Relaxed structures: I41/amd Sn(101) on Pm-3m HoMg(110)

4 cells of Sn(101) on 4 of HoMg(110), with [1-3-1] along [1-12]; the film is strained by +4.9% and −1.6% in the plane and −1.3% along its normal. The learned potential PET-MAD placed the film on the substrate, for up to three pairs of terminations. DFT then relaxed up to 6 Å on each side of the interface, with the rest of the substrate held and the rest of the film rigid, and the same atoms of each slab alone.

The strained slab of I41/amd Sn(101) alone (Sn40), relaxed in r2SCAN+rVV10:
40
Lattice="7.5273 5.3226 0 -7.5273 5.3226 0 0 0 25.6" pbc="T T F"
Sn -2.341 2.561 7.239
Sn -0.461 6.557 7.244
Sn 3.305 3.897 7.251
Sn -6.104 5.229 7.251
Sn 0.626 2.658 7.76
Sn -3.135 5.313 7.761
Sn 2.507 6.648 7.762
Sn -1.253 9.309 7.76
Sn 0.017 4.867 9.708
Sn 5.661 6.196 9.707
Sn -3.747 7.52 9.708
Sn 1.899 8.855 9.71
Sn 1.057 1.142 10.399
Sn -2.705 3.804 10.401
Sn 2.941 5.132 10.4
Sn -0.825 7.797 10.399
Sn 0.477 3.391 12.413
Sn 6.122 4.721 12.413
Sn -3.287 6.052 12.413
Sn 2.359 7.383 12.413
Sn -2.231 2.259 13.208
Sn 3.414 3.59 13.208
Sn -5.995 4.92 13.208
Sn -0.349 6.251 13.208
Sn 0.967 1.842 15.252
Sn -2.797 4.504 15.252
Sn 2.848 5.834 15.252
Sn -0.915 8.496 15.252
Sn 0.141 4.724 15.94
Sn 5.787 6.054 15.94
Sn -3.622 7.385 15.94
Sn 2.023 8.716 15.94
Sn -2.379 3.02 17.909
Sn 3.267 4.35 17.909
Sn -6.143 5.681 17.909
Sn -0.497 7.011 17.909
Sn 0.585 3.13 18.49
Sn 6.231 4.461 18.49
Sn -3.178 5.791 18.49
Sn 2.467 7.122 18.49
